Relaxed structures from a DFT study of Ti at the coincidence interface of Al(111) with Ti-terminated TiN(111)

They can include metastable forms and reference structures, such as a clean host or a free molecule. Learned potentials proposed many of the starting structures, and made any amorphous part.

A periodic cell (Al76N36Ti49), relaxed in r2SCAN with the first 37 atoms held:
161
Lattice="9.8873 2.4465 0 -7.0623 7.3394 0 0 0 23.5013" pbc="T T T"
N 0.51 1.651 18.989
N 8.289 2.084 19.009
N -2.309 2.472 18.959
N 5.453 2.889 18.996
N 2.589 3.69 18.996
N -0.232 4.516 18.959
N -3.041 5.292 18.959
N 4.726 5.708 18.989
N -5.85 6.094 19.009
N 1.867 6.548 19.009
N -0.931 7.368 18.989
N -3.736 8.148 18.996
Ti -0.648 2.906 20.138
Ti -3.495 3.637 20.138
Ti -1.439 5.737 20.138
Ti 3.514 6.868 20.136
Ti -6.95 7.361 20.136
Ti 0.68 7.838 20.136
Ti 4.964 1.277 20.159
Ti 2.175 2.038 20.159
Ti 7.121 3.331 20.173
Ti 4.229 4.073 20.159
Ti 1.371 4.913 20.173
Ti -4.187 6.482 20.173
Al 6.525 2.104 22.445
Al 3.789 2.462 22.415
Al 0.879 2.618 22.442
Al 5.379 4.905 22.442
Al 2.732 5.011 22.445
Al -1.953 7.204 22.442
Al -4.951 7.612 22.445
Al -1.913 2.465 22.463
Al -0.424 4.862 22.463
Al -3.245 4.953 22.463
Al 9.144 2.446 22.593
Al 1.126 7.108 22.593
Al 3.923 7.619 22.593
Al 5.11 1.64 1.284
Al -0.536 1.651 1.302
Al 2.299 1.673 1.292
Al -1.93 4.109 1.294
Al 0.923 4.103 1.279
Al 3.744 4.086 1.293
Al 6.53 4.074 1.291
Al -0.511 6.534 1.288
Al -3.358 6.577 1.287
Al 5.148 6.568 1.31
Al 0.858 8.953 1.349
Al 2.364 6.536 1.357
Al -6.183 6.592 1.358
Al 0.854 0.859 3.623
Al -0.558 3.287 3.58
Al 2.268 3.29 3.597
Al 5.077 3.299 3.602
Al 7.891 3.299 3.606
Al 0.845 5.726 3.583
Al 3.681 5.741 3.612
Al -4.793 5.759 3.631
Al -1.985 5.756 3.605
Al 6.502 5.75 3.592
Al -3.391 8.205 3.63
Al -0.6 8.185 3.603
Al 2.246 8.192 3.613
Al -2.016 2.517 5.921
Al 0.822 2.496 5.931
Al 6.417 2.505 5.928
Al 9.251 2.502 5.894
Al -0.603 4.915 5.875
Al 2.227 4.93 5.877
Al 5.064 4.962 5.917
Al 0.754 7.368 5.868
Al 3.63 7.392 5.873
Al 3.631 2.523 5.95
Al -3.428 4.974 5.956
Al -4.842 7.405 5.959
Al -2.067 7.392 5.965
Al -6.358 6.615 8.119
Al 2.197 6.574 8.077
Al 0.717 8.965 8.145
Al -0.718 1.681 8.236
Al 0.805 4.128 8.206
Al 6.416 4.118 8.246
Al 3.654 4.173 8.236
Al -0.67 6.503 8.167
Al 5.02 6.638 8.201
Al 4.974 1.617 8.296
Al 2.156 1.713 8.301
Al -2.059 4.154 8.267
Ti -3.571 6.596 8.283
Al -2.29 2.48 10.625
Al 5.485 2.927 10.649
Al 2.543 3.669 10.63
Al -0.231 4.536 10.648
Al -2.968 5.276 10.636
Al -5.695 6.055 10.62
Al -0.924 7.426 10.639
Al -3.673 8.157 10.63
Al 0.505 1.632 10.653
Al 8.369 2.083 10.655
Al 4.718 5.652 10.661
Al 1.897 6.566 10.672
Ti 2.164 2.05 12.848
Ti 4.987 1.257 12.862
Ti -0.661 2.872 12.869
Ti 7.109 3.288 12.863
Ti -3.494 3.689 12.861
Ti 4.268 4.092 12.866
Ti 1.457 4.91 12.863
Ti -1.364 5.736 12.868
Ti -4.182 6.547 12.885
Ti 3.579 6.953 12.858
Ti -7 7.351 12.854
Ti 0.749 7.775 12.864
N 1.694 0.424 14.032
N -1.128 1.236 14.022
N 6.635 1.657 14.027
N 3.803 2.466 14.032
N 0.984 3.277 14.026
N -1.843 4.097 14.02
N 5.921 4.502 14.024
N -4.668 4.91 14.029
N 3.097 5.321 14.028
N 0.281 6.14 14.024
N -2.543 6.957 14.035
N 2.396 8.173 14.023
Ti 3.333 0.836 15.246
Ti 0.511 1.648 15.24
Ti 8.282 2.06 15.239
Ti -2.315 2.464 15.239
Ti 5.455 2.873 15.243
Ti 2.624 3.688 15.242
Ti -0.198 4.508 15.239
Ti -3.024 5.315 15.243
Ti 4.743 5.725 15.241
Ti -5.85 6.13 15.243
Ti 1.919 6.545 15.24
Ti -0.901 7.363 15.242
N 0.039 0.015 16.51
N 4.978 1.246 16.512
N 2.155 2.053 16.512
N -0.67 2.872 16.499
N 7.099 3.282 16.506
N -3.501 3.683 16.5
N 4.264 4.093 16.511
N 1.44 4.913 16.506
N -1.382 5.731 16.501
N -4.204 6.536 16.508
N 3.559 6.945 16.51
N 0.739 7.772 16.51
Ti -1.142 1.236 17.779
Ti 6.625 1.661 17.777
Ti 3.794 2.463 17.779
Ti 0.972 3.275 17.774
Ti -1.856 4.093 17.764
Ti 5.907 4.501 17.775
Ti -4.69 4.902 17.78
Ti 3.072 5.316 17.778
Ti 0.261 6.142 17.779
Ti -2.561 6.952 17.776
Ti -5.38 7.753 17.779
Ti 2.38 8.171 17.782

A periodic cell (Al76N36Ti49), relaxed in r2SCAN with the first 37 atoms held:
161
Lattice="9.8873 2.4465 0 -7.0623 7.3394 0 0 0 23.5013" pbc="T T T"
N 0.51 1.651 18.989
N 8.289 2.084 19.009
N -2.309 2.472 18.959
N 5.453 2.889 18.996
N 2.589 3.69 18.996
N -0.232 4.516 18.959
N -3.041 5.292 18.959
N 4.726 5.708 18.989
N -5.85 6.094 19.009
N 1.867 6.548 19.009
N -0.931 7.368 18.989
N -3.736 8.148 18.996
Ti -0.648 2.906 20.138
Ti -3.495 3.637 20.138
Ti -1.439 5.737 20.138
Ti 3.514 6.868 20.136
Ti -6.95 7.361 20.136
Ti 0.68 7.838 20.136
Ti 4.964 1.277 20.159
Ti 2.175 2.038 20.159
Ti 7.121 3.331 20.173
Ti 4.229 4.073 20.159
Ti 1.371 4.913 20.173
Ti -4.187 6.482 20.173
Al 6.525 2.104 22.445
Al 3.789 2.462 22.415
Al 0.879 2.618 22.442
Al 5.379 4.905 22.442
Al 2.732 5.011 22.445
Al -1.953 7.204 22.442
Al -4.951 7.612 22.445
Al -1.913 2.465 22.463
Al -0.424 4.862 22.463
Al -3.245 4.953 22.463
Al 9.144 2.446 22.593
Al 1.126 7.108 22.593
Al 3.923 7.619 22.593
Al -0.495 1.588 1.311
Al 2.346 1.6 1.297
Al 5.161 1.557 1.286
Al -1.886 4.04 1.296
Al 0.965 4.03 1.287
Al 3.78 4.012 1.285
Al 6.576 3.992 1.27
Al -3.317 6.501 1.285
Al -0.458 6.459 1.317
Al 2.395 6.454 1.349
Al 5.178 6.493 1.293
Al 0.904 8.877 1.344
Al -6.154 6.519 1.363
Al 0.921 0.738 3.63
Al 2.348 3.146 3.595
Al -0.486 3.181 3.595
Al 5.156 3.159 3.592
Al 7.968 3.178 3.592
Al -4.727 5.628 3.594
Al -1.901 5.629 3.622
Al 0.927 5.603 3.624
Al 3.758 5.588 3.596
Al 6.562 5.616 3.566
Al -3.303 8.068 3.619
Al -0.499 8.063 3.639
Al 2.319 8.056 3.618
Al -1.917 2.333 5.896
Al 0.923 2.325 5.926
Al 6.551 2.341 5.928
Al 9.346 2.327 5.897
Al 2.345 4.722 5.883
Al 5.155 4.748 5.902
Al -3.329 4.759 5.883
Al -0.507 4.764 5.947
Al -4.74 7.213 5.916
Al 0.867 7.187 5.929
Al 3.718 7.192 5.87
Al 3.765 2.298 5.973
Al -1.906 7.191 5.984
Al 2.322 6.326 8.09
Al 5.154 6.418 8.147
Al 3.669 8.833 8.105
Al -0.579 1.433 8.213
Al -1.939 3.908 8.228
Al 0.934 3.904 8.227
Al 6.543 3.909 8.243
Al -3.379 6.397 8.192
Al 0.824 8.714 8.2
Al 5.127 1.409 8.335
Al 2.254 1.499 8.258
Al 3.782 3.952 8.26
Ti -0.537 6.254 8.294
Al 3.352 0.833 10.64
Al 0.545 1.682 10.64
Al -2.319 2.499 10.624
Al 5.412 2.967 10.63
Al -0.208 4.562 10.629
Al -2.945 5.312 10.608
Al 4.635 5.732 10.64
Al 1.747 6.59 10.649
Al 8.364 2.188 10.665
Al 2.543 3.71 10.658
Al -5.821 6.11 10.663
Al -0.877 7.499 10.665
Ti -3.508 3.72 12.847
Ti -4.195 6.565 12.846
Ti 0.042 0.053 12.87
Ti 4.97 1.279 12.855
Ti 2.151 2.077 12.867
Ti -0.679 2.904 12.853
Ti 7.085 3.315 12.856
Ti 4.259 4.118 12.861
Ti 1.438 4.935 12.877
Ti -1.379 5.765 12.885
Ti 3.545 6.973 12.852
Ti 0.735 7.812 12.886
N 1.686 0.441 14.029
N -1.148 1.267 14.022
N 6.616 1.682 14.031
N 3.792 2.488 14.035
N 0.969 3.298 14.026
N -1.858 4.12 14.018
N 5.909 4.53 14.021
N -4.688 4.931 14.016
N 3.084 5.34 14.029
N 0.266 6.165 14.034
N -2.561 6.978 14.03
N 2.387 8.2 14.027
Ti 3.322 0.848 15.243
Ti 0.5 1.669 15.242
Ti 8.271 2.079 15.244
Ti -2.327 2.484 15.234
Ti 5.443 2.891 15.242
Ti 2.614 3.707 15.246
Ti -0.21 4.522 15.243
Ti -3.038 5.333 15.238
Ti 4.73 5.742 15.235
Ti -5.86 6.148 15.236
Ti 1.909 6.565 15.246
Ti -0.916 7.381 15.248
N 0.032 0.026 16.509
N 4.971 1.259 16.513
N 2.147 2.064 16.512
N -0.678 2.883 16.5
N 7.091 3.295 16.506
N -3.509 3.695 16.498
N 4.257 4.107 16.511
N 1.432 4.924 16.508
N -1.391 5.742 16.501
N -4.21 6.547 16.506
N 3.553 6.957 16.51
N 0.731 7.784 16.512
Ti 1.68 0.417 17.776
Ti -1.145 1.241 17.779
Ti 6.621 1.667 17.779
Ti 3.79 2.468 17.778
Ti 0.969 3.279 17.776
Ti -1.86 4.097 17.764
Ti 5.904 4.506 17.774
Ti -4.692 4.908 17.777
Ti 3.07 5.321 17.778
Ti 0.258 6.147 17.782
Ti -2.565 6.957 17.776
Ti 2.379 8.177 17.784

A periodic cell (Al76N36Ti49), relaxed in r2SCAN with the first 37 atoms held:
161
Lattice="9.8873 2.4465 0 -7.0623 7.3394 0 0 0 23.5013" pbc="T T T"
N 0.51 1.651 18.989
N 8.289 2.084 19.009
N -2.309 2.472 18.959
N 5.453 2.889 18.996
N 2.589 3.69 18.996
N -0.232 4.516 18.959
N -3.041 5.292 18.959
N 4.726 5.708 18.989
N -5.85 6.094 19.009
N 1.867 6.548 19.009
N -0.931 7.368 18.989
N -3.736 8.148 18.996
Ti -0.648 2.906 20.138
Ti -3.495 3.637 20.138
Ti -1.439 5.737 20.138
Ti 3.514 6.868 20.136
Ti -6.95 7.361 20.136
Ti 0.68 7.838 20.136
Ti 4.964 1.277 20.159
Ti 2.175 2.038 20.159
Ti 7.121 3.331 20.173
Ti 4.229 4.073 20.159
Ti 1.371 4.913 20.173
Ti -4.187 6.482 20.173
Al 6.525 2.104 22.445
Al 3.789 2.462 22.415
Al 0.879 2.618 22.442
Al 5.379 4.905 22.442
Al 2.732 5.011 22.445
Al -1.953 7.204 22.442
Al -4.951 7.612 22.445
Al -1.913 2.465 22.463
Al -0.424 4.862 22.463
Al -3.245 4.953 22.463
Al 9.144 2.446 22.593
Al 1.126 7.108 22.593
Al 3.923 7.619 22.593
Al -0.354 1.674 1.288
Al 2.485 1.715 1.288
Al 5.299 1.674 1.308
Al -1.754 4.123 1.291
Al 1.111 4.138 1.256
Al 3.926 4.129 1.292
Al 6.711 4.1 1.277
Al -3.182 6.601 1.298
Al -0.33 6.557 1.31
Al 5.309 6.595 1.31
Al -6.004 6.627 1.356
Al 2.533 6.57 1.36
Al 1.048 8.98 1.368
Al 1.168 0.934 3.6
Al -3.102 3.329 3.574
Al -0.258 3.347 3.565
Al 5.386 3.338 3.609
Al 2.577 3.361 3.606
Al 8.204 3.35 3.591
Al -4.503 5.801 3.606
Al -1.685 5.787 3.588
Al 1.156 5.772 3.628
Al 3.984 5.774 3.64
Al -0.27 8.22 3.632
Al 2.566 8.236 3.645
Al -3.081 8.251 3.616
Al 6.867 2.528 5.91
Al -1.616 2.569 5.873
Al 1.223 2.609 5.919
Al 9.698 2.593 5.857
Al -3.014 4.996 5.896
Al -0.217 4.999 5.911
Al 5.46 4.99 5.94
Al -1.599 7.431 5.94
Al 1.258 7.411 5.941
Al 4.066 7.448 5.925
Al -4.424 7.493 5.898
Al 4.055 2.564 5.971
Al 2.658 5.016 5.989
Al -0.223 1.773 8.14
Al -5.776 6.717 8.095
Al 1.314 9.047 8.113
Al 6.898 4.133 8.19
Al -1.575 4.212 8.25
Al -2.95 6.702 8.241
Al 5.583 6.681 8.219
Al 5.518 1.686 8.261
Al 2.606 1.815 8.271
Al 4.107 4.193 8.303
Al 1.288 4.269 8.284
Al -0.012 6.623 8.271
Ti 2.872 6.704 8.252
Al -2.336 2.514 10.633
Al 5.424 2.959 10.64
Al 2.558 3.634 10.631
Al -0.265 4.46 10.64
Al -3.065 5.3 10.622
Al 4.546 5.743 10.607
Al -1.005 7.406 10.644
Al -3.767 8.08 10.639
Al 3.858 8.472 10.638
Al 0.509 1.554 10.662
Al 8.189 2.084 10.696
Al 1.704 6.525 10.652
Ti 4.213 4.092 12.849
Ti 6.321 6.129 12.842
Ti 4.923 1.245 12.858
Ti 2.108 2.038 12.862
Ti 9.869 2.448 12.869
Ti -0.722 2.855 12.862
Ti 7.041 3.286 12.87
Ti 1.393 4.891 12.862
Ti -1.432 5.721 12.858
Ti -4.266 6.525 12.853
Ti 3.497 6.934 12.893
Ti 0.68 7.765 12.876
N 1.639 0.412 14.028
N -1.186 1.231 14.029
N 6.576 1.652 14.03
N 3.755 2.46 14.03
N 0.931 3.263 14.025
N -1.901 4.087 14.013
N 5.868 4.501 14.026
N 3.041 5.303 14.037
N 0.222 6.126 14.021
N -2.606 6.944 14.017
N 5.159 7.347 14.024
N 2.336 8.166 14.038
Ti 3.292 0.823 15.241
Ti 0.469 1.641 15.241
Ti 8.236 2.053 15.246
Ti -2.357 2.46 15.236
Ti 5.409 2.867 15.241
Ti 2.582 3.68 15.242
Ti -0.241 4.499 15.237
Ti -3.07 5.31 15.234
Ti 4.703 5.717 15.242
Ti -5.89 6.125 15.247
Ti 1.871 6.537 15.248
Ti -0.949 7.354 15.24
N 0.01 0.01 16.512
N 4.949 1.242 16.509
N 2.128 2.047 16.512
N -0.698 2.866 16.499
N 7.069 3.281 16.507
N -3.53 3.68 16.499
N 4.236 4.089 16.512
N 1.411 4.906 16.507
N -1.41 5.725 16.497
N -4.231 6.531 16.506
N 3.529 6.94 16.512
N 0.708 7.766 16.511
Ti -1.153 1.234 17.78
Ti 6.611 1.658 17.777
Ti 3.781 2.461 17.778
Ti 0.959 3.272 17.775
Ti -1.869 4.092 17.762
Ti 5.895 4.498 17.774
Ti -4.7 4.901 17.78
Ti 3.06 5.313 17.779
Ti 0.248 6.14 17.78
Ti -2.574 6.95 17.773
Ti -5.392 7.75 17.777
Ti 2.368 8.169 17.786

A periodic cell (Al76N36Ti49), relaxed in r2SCAN with the first 37 atoms held:
161
Lattice="9.8873 2.4465 0 -7.0623 7.3394 0 0 0 23.5013" pbc="T T T"
N 0.51 1.651 18.989
N 8.289 2.084 19.009
N -2.309 2.472 18.959
N 5.453 2.889 18.996
N 2.589 3.69 18.996
N -0.232 4.516 18.959
N -3.041 5.292 18.959
N 4.726 5.708 18.989
N -5.85 6.094 19.009
N 1.867 6.548 19.009
N -0.931 7.368 18.989
N -3.736 8.148 18.996
Ti -0.648 2.906 20.138
Ti -3.495 3.637 20.138
Ti -1.439 5.737 20.138
Ti 3.514 6.868 20.136
Ti -6.95 7.361 20.136
Ti 0.68 7.838 20.136
Ti 4.964 1.277 20.159
Ti 2.175 2.038 20.159
Ti 7.121 3.331 20.173
Ti 4.229 4.073 20.159
Ti 1.371 4.913 20.173
Ti -4.187 6.482 20.173
Al 6.525 2.104 22.445
Al 3.789 2.462 22.415
Al 0.879 2.618 22.442
Al 5.379 4.905 22.442
Al 2.732 5.011 22.445
Al -1.953 7.204 22.442
Al -4.951 7.612 22.445
Al -1.913 2.465 22.463
Al -0.424 4.862 22.463
Al -3.245 4.953 22.463
Al 9.144 2.446 22.593
Al 1.126 7.108 22.593
Al 3.923 7.619 22.593
Al -0.456 1.642 1.292
Al 5.193 1.621 1.292
Al 2.382 1.667 1.289
Al -1.847 4.086 1.293
Al 1.008 4.089 1.276
Al 3.827 4.076 1.286
Al 6.614 4.056 1.277
Al -0.429 6.514 1.299
Al 2.44 6.519 1.344
Al 5.224 6.549 1.3
Al -3.28 6.554 1.275
Al -6.109 6.584 1.353
Al 0.938 8.934 1.353
Al 0.994 0.838 3.606
Al -0.421 3.261 3.585
Al 2.407 3.262 3.61
Al 5.216 3.261 3.609
Al 8.028 3.27 3.597
Al -4.65 5.721 3.589
Al -1.843 5.717 3.585
Al 0.996 5.697 3.603
Al 3.825 5.698 3.609
Al 6.637 5.706 3.583
Al -0.441 8.147 3.621
Al -3.244 8.173 3.607
Al 2.392 8.159 3.622
Al 6.627 2.433 5.925
Al -1.827 2.452 5.912
Al 0.998 2.454 5.926
Al 9.463 2.456 5.887
Al -3.234 4.888 5.899
Al -0.429 4.883 5.864
Al 2.42 4.882 5.922
Al 5.241 4.88 5.936
Al -1.835 7.313 5.939
Al 0.983 7.307 5.897
Al 3.844 7.34 5.885
Al -4.649 7.358 5.908
Al 3.833 2.436 5.963
Al 2.511 6.512 8.138
Al -6.102 6.576 8.12
Al 0.984 8.888 8.143
Al -0.487 1.658 8.219
Al 1.069 4.046 8.189
Al 6.639 4.033 8.23
Al -1.854 4.076 8.239
Al -0.361 6.421 8.24
Al -3.288 6.572 8.22
Al 5.29 6.584 8.208
Al 5.244 1.551 8.291
Al 2.374 1.656 8.261
Al 3.901 4.072 8.285
Ti -0.279 4.573 10.479
Al -2.28 2.518 10.612
Al 5.454 2.958 10.63
Al 2.494 3.706 10.615
Al -3.029 5.296 10.62
Al 4.64 5.727 10.649
Al -3.699 8.136 10.64
Al 0.53 1.648 10.656
Al 8.303 2.125 10.682
Al -5.849 6.079 10.673
Al 1.815 6.557 10.672
Al -0.918 7.397 10.655
Ti 2.138 2.071 12.849
Ti -3.51 3.702 12.845
Ti 0.025 0.033 12.875
Ti 4.964 1.263 12.859
Ti -0.684 2.885 12.852
Ti 7.078 3.303 12.866
Ti 4.24 4.105 12.854
Ti 1.423 4.921 12.854
Ti -1.403 5.742 12.851
Ti -4.215 6.552 12.868
Ti 3.536 6.957 12.875
Ti 0.717 7.774 12.865
N 1.673 0.434 14.028
N -1.155 1.252 14.027
N 6.612 1.666 14.026
N 3.783 2.473 14.028
N 0.961 3.286 14.027
N -1.866 4.104 14.022
N 5.896 4.516 14.02
N -4.693 4.915 14.022
N 3.071 5.325 14.032
N 0.249 6.145 14.029
N -2.571 6.964 14.03
N 2.369 8.184 14.029
Ti 3.313 0.841 15.242
Ti 0.492 1.653 15.242
Ti 8.261 2.065 15.243
Ti -2.335 2.466 15.238
Ti 5.434 2.881 15.241
Ti 2.611 3.697 15.243
Ti -0.217 4.513 15.233
Ti -3.047 5.325 15.239
Ti 4.726 5.731 15.239
Ti -5.867 6.137 15.245
Ti 1.903 6.554 15.245
Ti -0.927 7.373 15.242
N 0.026 0.019 16.51
N 4.965 1.251 16.511
N 2.141 2.059 16.51
N -0.683 2.876 16.499
N 7.086 3.288 16.506
N -3.512 3.689 16.497
N 4.253 4.099 16.51
N 1.427 4.916 16.506
N -1.395 5.735 16.499
N -4.215 6.541 16.506
N 3.547 6.949 16.51
N 0.725 7.774 16.509
Ti 1.677 0.415 17.777
Ti -1.147 1.238 17.78
Ti 6.619 1.663 17.777
Ti 3.788 2.465 17.777
Ti 0.966 3.277 17.774
Ti -1.861 4.095 17.761
Ti 5.902 4.503 17.774
Ti -4.694 4.905 17.779
Ti 3.067 5.318 17.777
Ti 0.255 6.143 17.778
Ti -2.567 6.954 17.775
Ti 2.375 8.173 17.783

A periodic cell (Al76N36Ti49), relaxed in r2SCAN with the first 37 atoms held:
161
Lattice="9.8873 2.4465 0 -7.0623 7.3394 0 0 0 23.5013" pbc="T T T"
N 0.51 1.651 18.989
N 8.289 2.084 19.009
N -2.309 2.472 18.959
N 5.453 2.889 18.996
N 2.589 3.69 18.996
N -0.232 4.516 18.959
N -3.041 5.292 18.959
N 4.726 5.708 18.989
N -5.85 6.094 19.009
N 1.867 6.548 19.009
N -0.931 7.368 18.989
N -3.736 8.148 18.996
Ti -0.648 2.906 20.138
Ti -3.495 3.637 20.138
Ti -1.439 5.737 20.138
Ti 3.514 6.868 20.136
Ti -6.95 7.361 20.136
Ti 0.68 7.838 20.136
Ti 4.964 1.277 20.159
Ti 2.175 2.038 20.159
Ti 7.121 3.331 20.173
Ti 4.229 4.073 20.159
Ti 1.371 4.913 20.173
Ti -4.187 6.482 20.173
Al 6.525 2.104 22.445
Al 3.789 2.462 22.415
Al 0.879 2.618 22.442
Al 5.379 4.905 22.442
Al 2.732 5.011 22.445
Al -1.953 7.204 22.442
Al -4.951 7.612 22.445
Al -1.913 2.465 22.463
Al -0.424 4.862 22.463
Al -3.245 4.953 22.463
Al 9.144 2.446 22.593
Al 1.126 7.108 22.593
Al 3.923 7.619 22.593
Al -0.409 1.626 1.296
Al 5.247 1.61 1.295
Al 2.434 1.655 1.289
Al 6.662 4.041 1.278
Al -1.8 4.072 1.292
Al 1.057 4.081 1.265
Al 3.878 4.069 1.283
Al -3.223 6.544 1.287
Al -0.378 6.505 1.304
Al 2.49 6.512 1.346
Al 5.267 6.538 1.294
Al -6.055 6.572 1.353
Al 0.996 8.922 1.355
Al 1.081 0.821 3.622
Al -0.336 3.246 3.586
Al 2.498 3.242 3.592
Al 5.311 3.247 3.612
Al 8.123 3.246 3.601
Al -4.56 5.713 3.584
Al -1.743 5.695 3.589
Al 1.078 5.673 3.603
Al 3.915 5.678 3.612
Al 6.72 5.688 3.587
Al -0.352 8.131 3.622
Al 2.49 8.138 3.623
Al -3.15 8.154 3.605
Al -1.709 2.417 5.912
Al 1.122 2.432 5.929
Al 6.763 2.408 5.933
Al 9.581 2.407 5.897
Al 2.546 4.838 5.906
Al -3.095 4.868 5.904
Al -0.292 4.865 5.928
Al 5.372 4.856 5.936
Al -4.514 7.34 5.9
Al -1.712 7.315 5.924
Al 1.101 7.293 5.868
Al 3.984 7.312 5.868
Al 3.954 2.424 5.963
Al 2.694 6.457 8.044
Al -5.888 6.521 8.102
Al -0.331 1.576 8.185
Al 5.467 6.534 8.213
Al -3.082 6.553 8.236
Al 1.176 8.786 8.188
Al 5.357 1.575 8.257
Al 2.48 1.683 8.278
Al -1.688 4.042 8.26
Al 4.029 4.05 8.303
Al 6.808 3.971 8.251
Al 1.172 4.126 8.281
Al -0.235 6.446 8.25
Ti 1.667 6.615 10.468
Al -2.298 2.52 10.635
Al 5.431 2.964 10.636
Al 2.541 3.69 10.637
Al -0.269 4.521 10.628
Al -3.09 5.275 10.623
Al 4.545 5.762 10.624
Al -0.962 7.449 10.648
Al -3.709 8.093 10.637
Al 0.53 1.624 10.673
Al 8.249 2.13 10.703
Al 3.951 8.528 10.683
Ti 1.409 4.923 12.85
Ti -1.397 5.75 12.842
Ti 0 0.022 12.874
Ti 4.945 1.266 12.866
Ti 2.13 2.066 12.862
Ti -0.699 2.884 12.874
Ti 7.059 3.302 12.872
Ti -3.547 3.696 12.855
Ti 4.226 4.111 12.853
Ti -4.241 6.55 12.866
Ti 3.512 6.956 12.859
Ti 0.698 7.786 12.861
N 1.655 0.432 14.029
N -1.17 1.252 14.029
N 6.595 1.667 14.037
N 3.772 2.477 14.034
N 0.951 3.288 14.028
N -1.883 4.109 14.012
N 5.881 4.514 14.027
N -4.714 4.916 14.023
N 3.057 5.325 14.031
N 0.24 6.146 14.028
N -2.584 6.96 14.021
N 2.354 8.181 14.036
Ti 3.303 0.84 15.245
Ti 0.483 1.655 15.244
Ti 8.248 2.069 15.247
Ti -2.344 2.472 15.24
Ti 5.422 2.882 15.245
Ti 2.593 3.693 15.244
Ti -0.232 4.51 15.238
Ti -3.054 5.323 15.234
Ti 4.716 5.733 15.241
Ti -5.873 6.139 15.245
Ti 1.888 6.551 15.239
Ti -0.939 7.37 15.242
N 0.018 0.018 16.511
N 4.958 1.25 16.512
N 2.136 2.057 16.512
N -0.689 2.876 16.5
N 7.078 3.289 16.508
N -3.521 3.69 16.499
N 4.244 4.1 16.512
N 1.419 4.916 16.507
N -1.401 5.734 16.497
N -4.222 6.54 16.506
N 3.538 6.95 16.511
N 0.717 7.776 16.511
Ti 1.674 0.414 17.777
Ti -1.15 1.238 17.781
Ti 6.616 1.662 17.779
Ti 3.785 2.465 17.778
Ti 0.964 3.277 17.775
Ti -1.865 4.096 17.763
Ti 5.899 4.503 17.774
Ti -4.698 4.905 17.779
Ti 3.064 5.318 17.777
Ti 0.254 6.143 17.777
Ti -2.57 6.954 17.774
Ti 2.372 8.172 17.782
